Relaxed surfaces of SrO (P63/mmc)

Miller indices refer to the conventional cell with roughly a = 3.6 Å, c = 12.4 Å. A slab's termination, or an adsorbate's site, needn't be the most stable one. Unless it was free, the lattice is the bulk crystal's, which may come from another functional.

A (10-10) slab (16 O and 16 Sr atoms), relaxed in r2SCAN:
32
Lattice="3.5964 0 0 0 12.1936 0 0 0 28.8965" pbc="T T F"
Sr 1.798 9.145 7.99
O 0 7.665 8.793
O 0 10.625 8.793
Sr 1.798 6.108 9.824
Sr 1.798 12.182 9.824
O 0 1.365 10.835
O 0 4.732 10.835
Sr 0 9.145 10.957
Sr 1.798 3.048 11.599
O 1.798 7.591 11.834
O 1.798 10.699 11.834
Sr 0 0.023 12.912
Sr 0 6.074 12.912
O 1.798 1.509 13.909
O 1.798 4.588 13.909
Sr 1.798 9.145 14.037
Sr 0 3.048 14.859
O 0 7.606 14.988
O 0 10.685 14.988
Sr 1.798 6.119 15.985
Sr 1.798 12.171 15.985
O 0 1.494 17.063
O 0 4.603 17.063
Sr 0 9.145 17.297
Sr 1.798 3.048 17.939
O 1.798 7.462 18.062
O 1.798 10.829 18.062
Sr 0 0.012 19.073
Sr 0 6.085 19.073
O 1.798 1.569 20.103
O 1.798 4.528 20.103
Sr 0 3.048 20.907

A (10-14) slab (20 O and 20 Sr atoms), relaxed in r2SCAN:
40
Lattice="3.5964 0 0 0 17.4325 0 0 0 25.5666" pbc="T T F"
Sr 0 0.599 7.917
O 1.798 2.229 8.101
O 0 15.487 8.302
Sr 0 4.303 8.416
Sr 0 12.999 8.521
O 1.798 6.001 8.754
O 0 10.493 8.979
Sr 0 7.998 9.114
Sr 1.798 15.812 9.87
O 1.798 13.255 10.136
O 0 0.329 10.31
Sr 1.798 2.068 10.632
Sr 1.798 10.722 10.569
O 0 3.855 10.845
O 1.798 8.202 10.948
Sr 1.798 5.691 11.29
Sr 0 13.588 12.083
O 1.798 15.387 12.444
O 0 11.081 12.475
Sr 0 8.529 12.783
Sr 0 17.245 12.783
O 1.798 1.672 13.122
O 0 5.977 13.091
Sr 0 3.471 13.484
Sr 1.798 11.367 14.277
O 1.798 8.856 14.619
O 0 13.203 14.722
Sr 1.798 14.99 14.934
Sr 1.798 6.336 14.998
O 0 16.729 15.257
O 1.798 3.804 15.431
Sr 1.798 1.247 15.696
Sr 0 9.06 16.453
O 0 6.565 16.588
O 1.798 11.057 16.813
Sr 0 4.059 17.046
Sr 0 12.755 17.151
O 0 1.572 17.265
O 1.798 14.829 17.466
Sr 0 16.459 17.65

A (10-13) slab (40 O and 40 Sr atoms), relaxed in r2SCAN:
80
Lattice="7.1928 0 0 1.7982 15.362 0 0 0 27.761" pbc="T T F"
Sr 1.801 15.066 7.86
O 1.8 12.923 8.619
O 5.392 12.512 8.746
Sr 1.793 3.174 8.926
Sr 5.4 3.165 8.924
O 3.603 4.755 8.921
O 7.186 4.752 8.925
Sr 1.798 6.78 8.968
Sr 5.395 6.762 8.976
O 3.572 8.437 9.1
O 7.218 8.439 9.088
Sr 1.798 10.488 9.149
Sr 5.395 10.31 9.186
O 1.612 0.71 9.303
O 5.583 0.704 9.303
Sr 3.685 13.397 10.042
Sr 7.103 13.399 10.038
O 3.551 10.93 10.942
O 7.239 10.936 10.935
Sr 3.597 1.098 11.071
Sr 7.192 1.111 11.187
O 1.813 3.027 11.317
O 5.38 3.025 11.316
O 5.399 6.64 11.443
Sr 3.596 4.868 11.489
Sr 7.193 4.87 11.501
O 1.793 6.631 11.456
Sr 3.578 8.518 11.648
Sr 7.211 8.523 11.645
O 1.794 14.046 11.944
O 5.397 14.082 11.882
Sr 1.798 11.589 12.621
Sr 5.395 11.563 12.61
O 1.783 9.085 13.415
O 5.409 9.105 13.389
Sr 3.597 14.604 13.604
Sr 7.191 14.598 13.612
O 3.598 1.135 13.749
O 7.191 1.136 13.792
Sr 1.798 2.945 13.881
Sr 5.395 2.945 13.881
O 3.598 4.754 13.969
O 7.191 4.755 14.012
Sr 5.396 6.654 14.15
Sr 1.798 6.648 14.157
O 3.612 12.167 14.346
O 7.178 12.146 14.372
Sr 3.597 9.663 15.14
Sr 7.193 9.689 15.151
O 3.601 7.206 15.817
O 7.191 7.17 15.879
Sr 1.816 12.734 16.113
Sr 5.377 12.729 16.116
Sr 3.596 1.02 16.26
Sr 7.193 1.022 16.272
O 3.601 14.621 16.305
O 7.188 14.612 16.318
O 1.784 2.863 16.444
O 5.41 2.865 16.445
Sr 3.598 4.779 16.574
Sr 7.192 4.792 16.69
O 1.843 10.322 16.819
O 5.349 10.316 16.826
Sr 1.709 7.855 17.719
Sr 5.484 7.853 17.723
O 1.985 5.18 18.458
O 5.206 5.186 18.458
Sr 3.596 10.764 18.612
Sr 7.192 10.942 18.575
O 1.823 12.815 18.661
O 5.369 12.813 18.673
O 3.603 1.138 18.837
O 7.187 1.135 18.841
Sr 1.804 2.716 18.835
Sr 5.389 2.725 18.837
Sr 3.596 14.472 18.793
Sr 7.193 14.49 18.785
O 7.196 8.74 19.015
O 3.595 8.329 19.142
Sr 3.593 6.186 19.901

A (11-26) slab (32 O and 32 Sr atoms), relaxed in r2SCAN:
64
Lattice="6.2291 0 0 0 16.2816 0 0 0 26.1737" pbc="T T F"
Sr 0.259 16.051 7.661
O 1.109 14.01 8.177
O 1.841 5.67 8.29
Sr 1.049 3.621 8.433
Sr 1.9 11.723 8.51
O 1.969 1.004 8.595
Sr 0.223 7.239 8.907
O 0.984 9.524 8.888
Sr 3.086 14.995 9.159
O 5.225 4.255 9.43
O 3.964 12.608 9.495
O 5.209 16.216 9.636
Sr 4.017 2.251 9.751
Sr 5.204 10.419 9.879
Sr 3.291 5.853 10.122
O 4.37 8.098 10.2
Sr 6.11 13.844 10.373
O 2.052 3.321 10.722
O 0.983 11.714 10.827
Sr 0.939 1.095 10.992
Sr 2.191 9.2 11.038
O 1.142 6.921 11.304
O 2.021 15.05 11.336
Sr 0.073 4.663 11.634
Sr 3.067 12.656 11.848
O 5.101 2.073 12.028
O 4.195 10.431 12.205
Sr 5.319 8.016 12.467
Sr 4.03 16.187 12.511
O 4.257 5.648 12.739
O 5.118 13.913 12.7
Sr 3.134 3.427 13.002
Sr 0.02 11.462 13.171
O 1.143 9.242 13.435
O 2.003 0.976 13.474
Sr 2.204 6.874 13.707
Sr 0.915 14.984 13.663
O 1.08 4.458 13.968
O 1.986 12.817 14.146
Sr 6.182 2.234 14.325
Sr 3.187 10.227 14.54
O 5.136 16.121 14.837
O 4.257 7.969 14.87
Sr 5.306 5.69 15.136
Sr 4.054 13.794 15.181
O 4.098 3.175 15.347
O 5.166 11.569 15.452
Sr 2.995 1.045 15.801
O 1.255 6.792 15.973
Sr 0.176 9.037 16.052
Sr 2.09 4.471 16.294
Sr 0.903 12.639 16.423
O 2.094 14.955 16.537
O 0.85 2.282 16.679
O 2.111 10.634 16.744
Sr 6.201 16.176 17.014
O 4.099 5.366 17.286
Sr 3.338 7.65 17.267
O 5.084 13.886 17.578
Sr 5.015 3.167 17.663
Sr 4.164 11.268 17.741
O 4.956 9.219 17.884
O 4.223 0.88 17.997
Sr 3.373 15.12 18.513

A (10-12) slab (16 O and 16 Sr atoms), relaxed in r2SCAN:
32
Lattice="3.5964 0 0 0 13.6926 0 0 0 26.9357" pbc="T T F"
O 0 8.2 8.082
Sr 0 6.095 8.871
Sr 1.798 9.157 9.091
O 1.798 4.215 9.201
Sr 0 2.588 9.343
O 1.798 0.628 9.671
Sr 0 12.778 9.917
O 1.798 7.026 10.564
O 0 10.432 10.782
Sr 1.798 4.81 11.679
O 0 2.944 11.836
Sr 0 7.987 12.017
Sr 1.798 1.228 12.152
O 0 13.081 12.303
Sr 1.798 11.148 12.437
O 0 5.711 13.33
O 1.798 8.922 13.606
Sr 0 3.485 14.499
O 1.798 1.552 14.633
Sr 0 13.405 14.783
Sr 1.798 6.646 14.919
O 1.798 11.689 15.1
Sr 0 9.823 15.257
O 1.798 4.201 16.153
O 0 7.607 16.372
Sr 1.798 1.855 17.019
O 0 0.312 17.264
Sr 1.798 12.045 17.593
O 0 10.418 17.734
Sr 0 5.476 17.845
Sr 1.798 8.538 18.065
O 1.798 6.433 18.854

A (10-11) slab (32 O and 32 Sr atoms), relaxed in r2SCAN:
64
Lattice="7.1928 0 0 1.7982 12.5851 0 0 0 27.4708" pbc="T T F"
Sr 7.195 0.392 7.845
Sr 3.628 9.262 8.19
Sr 7.161 9.264 8.188
O 5.397 7.595 8.516
O 1.796 7.748 8.746
O 1.799 10.808 8.845
O 1.624 1.182 9.184
O 5.57 1.186 9.18
Sr 3.605 5.909 9.266
Sr 7.183 5.907 9.258
O 5.395 10.38 9.441
O 1.809 4.363 9.867
O 5.383 4.365 9.902
Sr 3.596 2.433 9.979
Sr 7.192 2.6 10.374
Sr 3.632 11.862 10.653
Sr 7.158 11.866 10.653
Sr 5.396 8.568 11.144
Sr 1.796 8.497 11.152
O 3.592 6.836 11.583
O 7.197 6.825 11.579
O 3.597 0.399 11.996
O 7.192 0.362 12.092
Sr 1.822 5.094 12.238
Sr 5.372 5.111 12.254
O 3.565 9.824 12.371
O 7.224 9.823 12.37
O 7.194 3.407 12.847
O 3.595 3.409 12.89
Sr 1.813 1.674 13.336
Sr 5.38 1.685 13.34
Sr 1.797 11.048 13.732
Sr 5.396 11.039 13.739
Sr 3.581 7.828 14.134
Sr 7.208 7.817 14.131
O 1.8 6.093 14.58
O 5.393 6.095 14.624
O 3.628 12.263 15.099
O 7.162 12.264 15.101
Sr 3.573 4.408 15.233
Sr 7.215 4.391 15.216
O 5.395 9.14 15.379
O 1.798 9.103 15.475
O 1.803 2.666 15.888
O 5.39 2.677 15.892
Sr 7.191 0.934 16.326
Sr 3.599 1.005 16.319
Sr 3.561 10.225 16.818
Sr 7.228 10.221 16.818
Sr 5.395 6.901 17.097
Sr 1.798 7.069 17.492
O 3.585 5.139 17.604
O 7.204 5.137 17.568
O 1.798 11.707 18.03
Sr 1.789 3.593 18.205
Sr 5.404 3.595 18.213
O 3.771 8.32 18.287
O 7.018 8.316 18.291
O 5.394 11.279 18.625
O 3.599 1.754 18.725
O 7.19 1.907 18.954
Sr 1.767 0.24 19.28
Sr 5.426 0.238 19.282
Sr 5.393 9.11 19.626

A (10-15) slab (48 O and 48 Sr atoms), relaxed in r2SCAN:
96
Lattice="7.1928 0 0 1.7982 19.7788 0 0 0 26.9208" pbc="T T F"
Sr 7.189 4.448 7.619
O 1.612 5.884 8.318
O 5.575 5.881 8.328
Sr 3.601 17.437 8.674
Sr 7.189 17.45 8.682
Sr 3.594 7.414 8.776
Sr 3.598 12.424 8.788
Sr 7.192 12.472 8.794
O 3.598 14.921 8.807
O 7.192 14.968 8.819
Sr 7.191 7.63 8.931
O 3.601 9.929 8.985
O 7.188 10.089 9.048
O 1.805 19.035 9.024
O 5.389 19.071 9.022
Sr 1.822 1.238 9.546
Sr 5.368 1.243 9.545
O 7.192 3.012 9.614
O 3.596 2.835 10.142
O 1.813 12.55 10.442
O 5.38 12.546 10.448
Sr 1.804 15.083 10.419
Sr 5.39 15.08 10.426
Sr 1.837 4.87 10.587
Sr 5.355 4.871 10.592
Sr 1.82 9.983 10.618
Sr 5.372 9.986 10.625
O 1.812 7.463 10.807
O 5.383 7.47 10.813
O 3.608 16.949 11.043
O 7.182 16.961 11.057
Sr 1.8 18.629 11.543
Sr 5.393 18.644 11.547
O 1.767 0.621 11.918
O 5.426 0.617 11.906
O 7.198 4.896 12.409
Sr 7.199 12.636 12.388
Sr 3.591 12.656 12.397
O 3.589 4.972 12.494
Sr 3.6 7.536 12.548
Sr 3.595 2.395 12.573
Sr 7.193 2.4 12.593
Sr 7.19 7.523 12.556
O 7.218 10.118 12.552
O 3.573 10.151 12.554
O 1.794 14.394 12.947
O 5.4 14.378 12.957
Sr 3.598 16.184 13.463
Sr 7.191 16.177 13.457
O 1.803 17.968 13.974
O 5.39 17.983 13.964
Sr 1.798 10.183 14.328
Sr 5.396 10.187 14.348
O 5.418 2.432 14.367
O 1.773 2.464 14.369
Sr 5.391 5.046 14.373
Sr 1.801 5.06 14.365
O 5.402 7.611 14.427
O 1.793 7.686 14.512
Sr 3.59 19.725 14.533
Sr 7.199 19.705 14.524
O 3.565 11.966 15.014
O 7.224 11.962 15.003
Sr 1.797 13.732 15.378
Sr 5.396 13.717 15.374
O 3.607 15.401 15.864
O 7.182 15.412 15.877
O 3.608 5.113 16.108
O 7.179 5.12 16.113
Sr 3.619 2.596 16.296
Sr 7.171 2.6 16.303
Sr 3.636 7.711 16.329
Sr 7.154 7.713 16.334
O 3.611 0.037 16.473
O 7.178 0.033 16.479
Sr 1.792 17.278 16.502
Sr 5.399 17.281 16.495
O 5.395 9.747 16.779
O 1.799 9.57 17.306
Sr 3.623 11.34 17.375
Sr 7.169 11.344 17.375
O 1.803 2.493 17.873
O 5.39 2.653 17.935
O 1.791 13.327 17.897
O 5.4 13.29 17.899
Sr 1.8 4.953 17.99
Sr 1.799 0.111 18.127
Sr 5.393 0.158 18.133
Sr 5.397 5.168 18.145
O 3.597 17.394 18.101
O 7.191 17.44 18.114
Sr 3.6 14.912 18.238
Sr 7.188 14.924 18.247
O 3.416 6.701 18.593
O 7.379 6.699 18.602
Sr 1.802 8.134 19.302
